Relaxed surfaces of MnNiMg2O4 (P4/mmm)

Miller indices refer to the conventional cell with roughly a = 4.3 Å, c = 4.3 Å. A slab's termination, or an adsorbate's site, needn't be the most stable one. Unless it was free, the lattice is the bulk crystal's, which may come from another functional.

A (001) slab (8 Mg, 4 Mn, 4 Ni and 16 O atoms), relaxed in r2SCAN+U with the first 8 atoms held:
32
Lattice="6.0335 0 0 0 6.0403 0 0 0 20.7156" pbc="T T F"
Mn 0 0 5.823
Mn 3.017 3.02 5.824
O 1.508 1.51 5.939
O 4.525 1.51 5.939
O 1.508 4.53 5.939
O 4.525 4.53 5.939
Ni 3.017 0 5.994
Ni 0 3.02 5.994
O 0 0 8.017
Mg 1.508 1.51 8.03
Mg 4.525 1.51 8.03
O 3.017 3.02 8.017
Mg 1.508 4.53 8.03
Mg 4.525 4.53 8.03
O 3.017 0 8.052
O 0 3.02 8.052
Mn 0 0 10.169
Ni 3.017 0 10.168
O 1.508 1.51 10.153
O 4.525 1.51 10.153
Ni 0 3.02 10.168
Mn 3.017 3.02 10.169
O 1.508 4.53 10.153
O 4.525 4.53 10.153
Mg 1.509 1.51 12.238
Mg 4.525 1.51 12.238
Mg 1.509 4.53 12.238
Mg 4.525 4.53 12.238
O 3.016 0 12.252
O 0 3.02 12.252
O 0 0 12.387
O 3.017 3.02 12.387

A (001) slab with OH added as an adsorbate (1 H, 8 Mg, 4 Mn, 4 Ni and 17 O atoms, net moment 1 μB), relaxed in r2SCAN+U with the first 8 atoms held:
34
Lattice="6.0335 0 0 0 6.0403 0 0 0 20.7156" pbc="T T F"
O 0 0 5.823
O 3.017 3.02 5.823
O 3.016 0 5.962
Mg 1.509 1.51 5.97
Mg 4.525 1.51 5.97
O 0 3.02 5.962
Mg 1.509 4.53 5.97
Mg 4.525 4.53 5.97
Ni 3.016 0.002 8.045
Ni 0.002 3.02 8.045
Mn 3.014 3.018 8.034
Mn 0.001 0.001 8.053
O 1.503 1.504 8.057
O 4.532 1.505 8.054
O 1.504 4.537 8.054
O 4.53 4.535 8.057
O 3.006 3.011 10.135
O 3.019 0.002 10.16
Mg 1.501 1.5 10.186
Mg 4.533 1.507 10.17
O 0.002 3.021 10.157
Mg 1.505 4.538 10.172
Mg 4.532 4.538 10.165
O 0.002 0.002 10.274
O 4.401 1.648 12.217
Ni 6.023 3.061 12.227
O 1.644 4.41 12.223
O 4.387 4.389 12.201
Ni 3.069 6.03 12.232
O 1.623 1.627 12.275
Mn 3.016 3.02 12.308
Mn 0.041 0.03 12.685
O 5.597 5.664 14.486
H 6.018 0.028 15.247

A (001) slab with OH added as an adsorbate (1 H, 8 Mg, 4 Mn, 4 Ni and 17 O atoms, net moment 1 μB), relaxed in r2SCAN+U with the first 8 atoms held:
34
Lattice="6.0335 0 0 0 6.0403 0 0 0 20.7156" pbc="T T F"
O 0 0 5.823
O 3.017 3.02 5.823
O 3.016 0 5.962
Mg 1.509 1.51 5.97
Mg 4.525 1.51 5.97
O 0 3.02 5.962
Mg 1.509 4.53 5.97
Mg 4.525 4.53 5.97
Mn 0.001 0.001 8.046
Ni 3.016 0.001 8.045
Ni 0.001 3.02 8.045
Mn 3.016 3.019 8.038
O 1.501 1.503 8.058
O 4.533 1.503 8.056
O 1.502 4.538 8.056
O 4.532 4.537 8.058
O 3.016 0.003 10.133
O 0.002 3.019 10.133
Mg 1.519 1.52 10.188
Mg 4.521 1.516 10.175
O 3.015 3.017 10.171
Mg 1.515 4.526 10.173
Mg 4.514 4.519 10.174
O 0.001 0.001 10.308
O 1.526 1.529 12.248
O 4.559 1.485 12.206
Ni 6.03 3.033 12.201
O 4.505 4.51 12.21
O 1.483 4.561 12.203
Ni 3.028 6.037 12.203
Mn 3.02 3.024 12.4
Mn 6.032 6.038 12.397
O 5.98 5.982 14.211
H 0.548 0.597 14.58

A (001) slab with O added as an adsorbate (8 Mg, 4 Mn, 4 Ni and 17 O atoms, net moment 2 μB), relaxed in r2SCAN+U with the first 8 atoms held:
33
Lattice="6.0335 0 0 0 6.0403 0 0 0 20.7156" pbc="T T F"
O 0 0 5.823
O 3.017 3.02 5.823
O 3.016 0 5.962
Mg 1.509 1.51 5.97
Mg 4.525 1.51 5.97
O 0 3.02 5.962
Mg 1.509 4.53 5.97
Mg 4.525 4.53 5.97
Ni 3.017 0 8.044
Ni 0 3.02 8.044
Mn 3.017 3.02 8.038
Mn 0 0 8.051
O 1.507 1.509 8.056
O 4.527 1.508 8.054
O 1.507 4.532 8.054
O 4.527 4.532 8.056
O 3.017 0 10.148
O 0.001 3.02 10.149
O 0.001 0.001 10.238
Mg 1.523 1.524 10.172
Mg 4.51 1.526 10.171
O 3.017 3.02 10.201
Mg 1.524 4.515 10.171
Mg 4.51 4.516 10.171
Ni 3.02 0 12.227
O 1.584 1.584 12.22
O 4.461 1.575 12.217
Ni 0 3.023 12.228
O 1.577 4.467 12.218
O 4.457 4.463 12.217
Mn 6.027 6.035 12.392
Mn 3.011 3.017 12.476
O 3.023 3.024 14.109

A (001) slab with O added as an adsorbate (8 Mg, 4 Mn, 4 Ni and 17 O atoms), relaxed in r2SCAN+U with the first 8 atoms held:
33
Lattice="6.0335 0 0 0 6.0403 0 0 0 20.7156" pbc="T T F"
O 0 0 5.823
O 3.017 3.02 5.823
O 3.016 0 5.962
Mg 1.509 1.51 5.97
Mg 4.525 1.51 5.97
O 0 3.02 5.962
Mg 1.509 4.53 5.97
Mg 4.525 4.53 5.97
O 1.507 1.512 8.043
Mn 3.02 3.024 8.044
Ni 6.032 3.023 8.05
Ni 3.021 6.038 8.048
Mn 6.027 6.038 8.044
O 4.528 1.517 8.06
O 1.505 4.528 8.06
O 4.528 4.525 8.058
Mg 1.497 1.531 10.102
O 3.022 6.036 10.145
O 6.019 0.004 10.194
Mg 4.528 1.524 10.22
O 0.011 3.017 10.205
O 3.01 3.023 10.21
Mg 1.499 4.531 10.212
Mg 4.526 4.524 10.171
O 1.688 1.226 12.116
Ni 3.097 5.95 12.215
O 4.54 1.53 12.298
O 4.503 4.541 12.275
O 1.497 4.568 12.271
Mn 6.001 0.006 12.426
Ni 5.953 3.154 12.375
Mn 3.007 3.036 12.465
O 1.259 2.023 13.29

A (001) slab with O added as an adsorbate (8 Mg, 4 Mn, 4 Ni and 17 O atoms, net moment 2 μB), relaxed in r2SCAN+U with the first 8 atoms held:
33
Lattice="6.0335 0 0 0 6.0403 0 0 0 20.7156" pbc="T T F"
O 0 0 5.823
O 3.017 3.02 5.823
O 3.016 0 5.962
Mg 1.509 1.51 5.97
Mg 4.525 1.51 5.97
O 0 3.02 5.962
Mg 1.509 4.53 5.97
Mg 4.525 4.53 5.97
Mn 0 0 8.04
Ni 3.017 0 8.043
Ni 0 3.02 8.043
Mn 3.017 3.02 8.048
O 1.515 1.516 8.056
O 4.518 1.517 8.056
O 1.515 4.524 8.056
O 4.519 4.524 8.056
O 3.017 0 10.133
O 0 3.02 10.132
O 0 0 10.175
Mg 1.503 1.504 10.175
Mg 4.529 1.505 10.175
Mg 1.504 4.535 10.175
Mg 4.531 4.536 10.175
O 3.017 3.02 10.299
Ni 3.017 0 12.201
O 1.511 1.512 12.217
O 4.513 1.524 12.212
Ni 0 3.02 12.197
O 1.52 4.516 12.212
O 4.523 4.528 12.217
Mn 0 0 12.401
Mn 3.017 3.02 12.429
O 3.017 3.02 14.131

A (001) slab with O2H added as an adsorbate (1 H, 8 Mg, 4 Mn, 4 Ni and 18 O atoms, net moment 1 μB), relaxed in r2SCAN+U with the first 8 atoms held:
35
Lattice="6.0335 0 0 0 6.0403 0 0 0 20.7156" pbc="T T F"
O 0 0 5.823
O 3.017 3.02 5.823
O 3.016 0 5.962
Mg 1.509 1.51 5.97
Mg 4.525 1.51 5.97
O 0 3.02 5.962
Mg 1.509 4.53 5.97
Mg 4.525 4.53 5.97
Mn 0.008 0 8.035
Mn 3.013 3.022 8.043
Ni 3.01 6.039 8.047
O 1.515 1.52 8.059
O 4.519 1.516 8.054
Ni 0.003 3.022 8.051
O 1.513 4.522 8.057
O 4.518 4.523 8.059
Mg 4.527 1.508 10.145
O 0.004 3.022 10.149
O 3.004 6.037 10.125
O 0.012 0 10.173
Mg 1.488 1.505 10.198
Mg 1.504 4.518 10.2
Mg 4.547 4.551 10.168
O 3.01 3.022 10.3
O 4.434 1.544 12.144
Ni 3.013 0 12.2
O 4.565 4.622 12.191
O 1.466 1.466 12.258
Ni 5.98 3.013 12.292
O 1.59 4.442 12.269
Mn 0.009 0.011 12.376
Mn 3.077 3.01 12.362
O 3.446 2.965 14.209
O 4.889 2.961 14.39
H 5.006 3.819 14.82

A (001) slab with O2H added as an adsorbate (1 H, 8 Mg, 4 Mn, 4 Ni and 18 O atoms, net moment 1 μB), relaxed in r2SCAN+U with the first 8 atoms held:
35
Lattice="6.0335 0 0 0 6.0403 0 0 0 20.7156" pbc="T T F"
O 0 0 5.823
O 3.017 3.02 5.823
O 3.016 0 5.962
Mg 1.509 1.51 5.97
Mg 4.525 1.51 5.97
O 0 3.02 5.962
Mg 1.509 4.53 5.97
Mg 4.525 4.53 5.97
Ni 0.003 3.022 8.05
Mn 3.013 3.022 8.042
Mn 0.008 6.04 8.037
Ni 3.01 6.038 8.046
O 1.513 1.518 8.059
O 4.517 1.517 8.053
O 1.515 4.52 8.057
O 4.521 4.525 8.059
Mg 4.53 1.508 10.141
O 3.003 6.035 10.125
O 0.013 0.002 10.176
Mg 1.49 1.508 10.198
O 0.004 3.022 10.155
Mg 1.504 4.518 10.198
Mg 4.547 4.547 10.168
O 3.008 3.022 10.295
O 4.416 1.552 12.14
O 4.569 4.629 12.188
Ni 3.011 6.034 12.195
O 1.463 1.463 12.261
Ni 5.971 3.013 12.308
O 1.607 4.434 12.275
Mn 0.01 0.014 12.371
Mn 3.078 3.007 12.368
O 3.496 2.994 14.215
O 4.944 2.955 14.363
H 5.095 3.82 14.771

A (001) slab with O2H added as an adsorbate (1 H, 8 Mg, 4 Mn, 4 Ni and 18 O atoms, net moment 1 μB), relaxed in r2SCAN+U with the first 8 atoms held:
35
Lattice="6.0335 0 0 0 6.0403 0 0 0 20.7156" pbc="T T F"
O 0 0 5.823
O 3.017 3.02 5.823
O 3.016 0 5.962
Mg 1.509 1.51 5.97
Mg 4.525 1.51 5.97
O 0 3.02 5.962
Mg 1.509 4.53 5.97
Mg 4.525 4.53 5.97
Ni 0.003 3.021 8.05
Mn 0.007 6.04 8.03
Ni 3.011 6.039 8.045
O 1.514 1.519 8.055
O 4.52 1.515 8.054
Mn 3.014 3.021 8.052
O 1.514 4.521 8.055
O 4.52 4.525 8.055
O 0.023 6.039 10.137
O 3.006 6.038 10.137
Mg 1.505 1.526 10.185
Mg 4.526 1.517 10.152
O 0.003 3.022 10.17
Mg 1.504 4.515 10.19
Mg 4.526 4.525 10.16
O 3.015 3.022 10.29
Ni 3.027 0.001 12.197
O 4.632 1.339 12.166
O 4.635 4.707 12.187
Mn 0 0.007 12.29
O 1.409 1.393 12.267
Ni 5.915 3.018 12.331
O 1.403 4.648 12.284
Mn 2.963 3.008 12.617
O 5.324 2.894 14.296
O 3.855 2.982 14.415
H 5.58 3.636 14.859

A (001) slab with OH added as an adsorbate (1 H, 8 Mg, 4 Mn, 4 Ni and 17 O atoms, net moment 1 μB), relaxed in r2SCAN+U with the first 8 atoms held:
34
Lattice="6.0335 0 0 0 6.0403 0 0 0 20.7156" pbc="T T F"
O 0 0 5.823
O 3.017 3.02 5.823
O 3.016 0 5.962
Mg 1.509 1.51 5.97
Mg 4.525 1.51 5.97
O 0 3.02 5.962
Mg 1.509 4.53 5.97
Mg 4.525 4.53 5.97
Mn 3.016 3.032 8.033
Ni 3.015 6.029 8.045
O 1.506 1.505 8.055
O 4.529 1.503 8.052
Ni 0.001 3.024 8.051
O 1.497 4.535 8.055
O 4.535 4.536 8.056
Mn 0.002 6.035 8.052
Mg 1.5 1.514 10.15
Mg 4.533 1.514 10.135
O 3.017 3.053 10.141
O 3.014 6.017 10.13
O 0.001 3.023 10.166
Mg 1.481 4.519 10.206
Mg 4.553 4.522 10.201
O 0.001 0 10.302
O 4.332 1.588 12.128
O 1.716 1.599 12.162
Ni 3.012 6.031 12.172
Mn 3.026 3.017 12.289
O 1.616 4.422 12.317
O 4.421 4.429 12.313
Ni 6.022 2.831 12.423
Mn 6.008 0.039 12.642
O 5.933 1.61 14.072
H 0.667 1.691 14.646

A (001) slab with O added as an adsorbate (8 Mg, 4 Mn, 4 Ni and 17 O atoms, net moment 2 μB), relaxed in r2SCAN+U with the first 8 atoms held:
33
Lattice="6.0335 0 0 0 6.0403 0 0 0 20.7156" pbc="T T F"
O 0 0 5.823
O 3.017 3.02 5.823
O 3.016 0 5.962
Mg 1.509 1.51 5.97
Mg 4.525 1.51 5.97
O 0 3.02 5.962
Mg 1.509 4.53 5.97
Mg 4.525 4.53 5.97
Ni 3.026 0.001 8.045
Mn 6.023 0 8.032
O 1.514 1.513 8.056
O 4.519 1.521 8.056
Mn 3.02 3.02 8.052
Ni 6.029 3.021 8.05
O 1.515 4.526 8.054
O 4.519 4.522 8.057
O 3.036 0 10.131
O 6.008 0.001 10.147
Mg 1.502 1.516 10.149
Mg 1.501 4.525 10.147
Mg 4.534 1.534 10.198
O 6.028 3.021 10.161
Mg 4.531 4.506 10.199
O 3.012 3.02 10.302
Ni 3.035 0 12.18
O 1.435 1.299 12.169
O 1.431 4.733 12.163
O 4.629 1.406 12.3
O 4.627 4.643 12.304
Mn 0 6.039 12.302
Ni 0.159 3.028 12.399
Mn 2.972 3.01 12.616
O 1.292 3.006 13.98

A (001) slab with O2H added as an adsorbate (1 H, 8 Mg, 4 Mn, 4 Ni and 18 O atoms, net moment 1 μB), relaxed in r2SCAN+U with the first 8 atoms held:
35
Lattice="6.0335 0 0 0 6.0403 0 0 0 20.7156" pbc="T T F"
O 0 0 5.823
O 3.017 3.02 5.823
O 3.016 0 5.962
Mg 1.509 1.51 5.97
Mg 4.525 1.51 5.97
O 0 3.02 5.962
Mg 1.509 4.53 5.97
Mg 4.525 4.53 5.97
Ni 0.006 3.02 8.043
Mn 3.012 3.019 8.031
Mn 0.003 0 8.052
Ni 3.016 0.002 8.05
O 1.507 1.5 8.056
O 4.53 1.502 8.055
O 1.506 4.543 8.055
O 4.527 4.538 8.056
O 0.01 3.019 10.113
O 2.999 3.019 10.146
O 3.017 0.003 10.185
Mg 1.519 1.5 10.191
Mg 4.519 1.51 10.164
Mg 1.522 4.54 10.183
Mg 4.52 4.533 10.16
O 0.002 0 10.291
O 4.446 1.701 12.194
Ni 0.004 3.024 12.171
O 4.453 4.349 12.184
Ni 3.149 0.006 12.347
O 1.57 1.646 12.276
Mn 3.016 3.024 12.316
O 1.58 4.395 12.258
Mn 0.057 6.017 12.528
O 3.446 5.995 14.212
O 4.912 5.987 14.408
H 5.008 0.725 14.972

A (001) slab with O2H added as an adsorbate (1 H, 8 Mg, 4 Mn, 4 Ni and 18 O atoms, net moment 5 μB), relaxed in r2SCAN+U with the first 8 atoms held:
35
Lattice="6.0335 0 0 0 6.0403 0 0 0 20.7156" pbc="T T F"
O 0 0 5.823
O 3.017 3.02 5.823
O 3.016 0 5.962
Mg 1.509 1.51 5.97
Mg 4.525 1.51 5.97
O 0 3.02 5.962
Mg 1.509 4.53 5.97
Mg 4.525 4.53 5.97
Ni 3.018 0 8.046
Mn 3.016 3.023 8.031
Ni 6.026 3.023 8.048
Mn 6.024 0.001 8.052
O 1.5 1.505 8.054
O 4.527 1.508 8.055
O 1.499 4.539 8.055
O 4.526 4.537 8.055
Mg 1.503 1.532 10.15
O 3.022 6.039 10.129
Mg 4.513 1.541 10.18
O 3.011 3.025 10.166
O 6.019 3.026 10.155
Mg 1.504 4.512 10.16
Mg 4.518 4.508 10.19
O 6.014 0.002 10.27
Ni 3.022 0.003 12.181
O 1.623 1.54 12.17
O 1.626 4.493 12.206
O 4.385 1.586 12.273
O 4.392 4.45 12.293
Mn 0.017 0.042 12.424
Ni 0.034 3.032 12.404
Mn 2.983 3.018 12.416
O 0.337 2.875 14.29
O 1.8 2.871 14.485
H 1.881 3.613 15.095

A (001) slab with O2H added as an adsorbate (1 H, 8 Mg, 4 Mn, 4 Ni and 18 O atoms, net moment 1 μB), relaxed in r2SCAN+U with the first 8 atoms held:
35
Lattice="6.0335 0 0 0 6.0403 0 0 0 20.7156" pbc="T T F"
O 0 0 5.823
O 3.017 3.02 5.823
O 3.016 0 5.962
Mg 1.509 1.51 5.97
Mg 4.525 1.51 5.97
O 0 3.02 5.962
Mg 1.509 4.53 5.97
Mg 4.525 4.53 5.97
Mn 3.019 3.02 8.046
Ni 3.021 6.04 8.046
Mn 6.028 6.039 8.033
O 1.514 1.516 8.055
O 4.52 1.52 8.056
Ni 6.032 3.021 8.051
O 1.515 4.524 8.055
O 4.52 4.522 8.056
O 3.027 6.038 10.126
Mg 1.5 1.516 10.161
Mg 4.539 1.523 10.184
O 6.031 3.022 10.165
Mg 1.496 4.526 10.166
Mg 4.535 4.517 10.191
O 6.019 6.039 10.151
O 3.017 3.021 10.295
Ni 3.019 0 12.178
O 1.438 1.335 12.187
O 1.422 4.698 12.199
Mn 0.006 0.006 12.328
O 4.614 1.392 12.266
O 4.606 4.665 12.281
Ni 0.091 3.026 12.388
Mn 3.037 2.997 12.535
O 0.443 2.956 14.282
O 1.918 2.941 14.428
H 2.028 3.664 15.058

A (001) slab with O2H added as an adsorbate (1 H, 8 Mg, 4 Mn, 4 Ni and 18 O atoms, net moment 1 μB), relaxed in r2SCAN+U with the first 8 atoms held:
35
Lattice="6.0335 0 0 0 6.0403 0 0 0 20.7156" pbc="T T F"
O 0 0 5.823
O 3.017 3.02 5.823
O 3.016 0 5.962
Mg 1.509 1.51 5.97
Mg 4.525 1.51 5.97
O 0 3.02 5.962
Mg 1.509 4.53 5.97
Mg 4.525 4.53 5.97
O 1.512 1.512 8.032
O 4.573 1.467 8.033
Mn 3.02 3.021 8.036
Ni 6.03 3.022 8.049
O 4.522 4.527 8.031
O 1.461 4.576 8.033
Ni 3.022 6.039 8.042
Mn 6.026 6.039 8.054
O 3.018 3.022 10.135
O 6.027 3.023 10.129
O 3.031 6.036 10.097
O 6.025 6.039 10.125
Mg 1.514 1.529 10.15
Mg 4.524 1.537 10.2
Mg 1.508 4.514 10.174
Mg 4.52 4.502 10.198
O 1.594 1.485 12.15
Ni 3.02 0 12.165
O 1.576 4.542 12.197
O 4.452 1.538 12.261
O 4.441 4.5 12.267
Ni 0.058 3.02 12.389
Mn 0.006 0.02 12.475
Mn 2.986 3.01 12.48
O 0.377 2.887 14.287
O 1.843 2.867 14.479
H 1.931 3.586 15.116

A (001) slab with O2H added as an adsorbate (1 H, 8 Mg, 4 Mn, 4 Ni and 18 O atoms, net moment 1 μB), relaxed in r2SCAN+U with the first 8 atoms held:
35
Lattice="6.0335 0 0 0 6.0403 0 0 0 20.7156" pbc="T T F"
O 0 0 5.823
O 3.017 3.02 5.823
O 3.016 0 5.962
Mg 1.509 1.51 5.97
Mg 4.525 1.51 5.97
O 0 3.02 5.962
Mg 1.509 4.53 5.97
Mg 4.525 4.53 5.97
Ni 3.022 0 8.044
Mn 3.02 3.021 8.032
O 1.504 1.507 8.055
O 4.535 1.505 8.056
Ni 6.03 3.021 8.051
O 1.499 4.538 8.055
O 4.529 4.531 8.056
Mn 6.028 6.039 8.052
O 3.03 6.038 10.128
Mg 1.509 1.526 10.154
Mg 4.522 1.539 10.186
O 3.019 3.021 10.172
O 6.027 3.022 10.164
Mg 1.513 4.51 10.16
Mg 4.526 4.508 10.193
O 6.02 6.037 10.264
Ni 3.024 0.006 12.18
O 1.614 1.513 12.173
O 1.647 4.478 12.202
O 4.396 1.597 12.286
O 4.41 4.471 12.29
Mn 0.012 0.024 12.425
Ni 0.066 3.022 12.398
Mn 2.996 3.023 12.42
O 0.397 2.956 14.294
O 1.86 2.861 14.474
H 1.991 3.55 15.138

A (001) slab with O2H added as an adsorbate (1 H, 8 Mg, 4 Mn, 4 Ni and 18 O atoms, net moment 1 μB), relaxed in r2SCAN+U with the first 8 atoms held:
35
Lattice="6.0335 0 0 0 6.0403 0 0 0 20.7156" pbc="T T F"
O 0 0 5.823
O 3.017 3.02 5.823
O 3.016 0 5.962
Mg 1.509 1.51 5.97
Mg 4.525 1.51 5.97
O 0 3.02 5.962
Mg 1.509 4.53 5.97
Mg 4.525 4.53 5.97
Ni 0.005 3.019 8.044
Mn 3.012 3.019 8.03
Mn 0.003 0.001 8.05
Ni 3.015 0.001 8.05
O 1.504 1.502 8.055
O 4.531 1.505 8.055
O 1.504 4.539 8.056
O 4.531 4.536 8.055
O 0.011 3.018 10.124
O 3.014 0.002 10.163
Mg 1.521 1.497 10.187
Mg 4.515 1.505 10.162
O 3.001 3.019 10.15
Mg 1.522 4.543 10.182
Mg 4.515 4.536 10.155
O 0.001 0.001 10.293
O 4.445 1.682 12.198
Ni 0.004 3.02 12.175
O 4.452 4.363 12.18
O 1.591 1.636 12.276
Mn 3.024 3.025 12.319
O 1.589 4.407 12.266
Ni 3.108 0.002 12.389
Mn 0.016 6.022 12.534
O 3.46 5.982 14.283
O 4.937 5.947 14.425
H 5.057 0.619 15.062
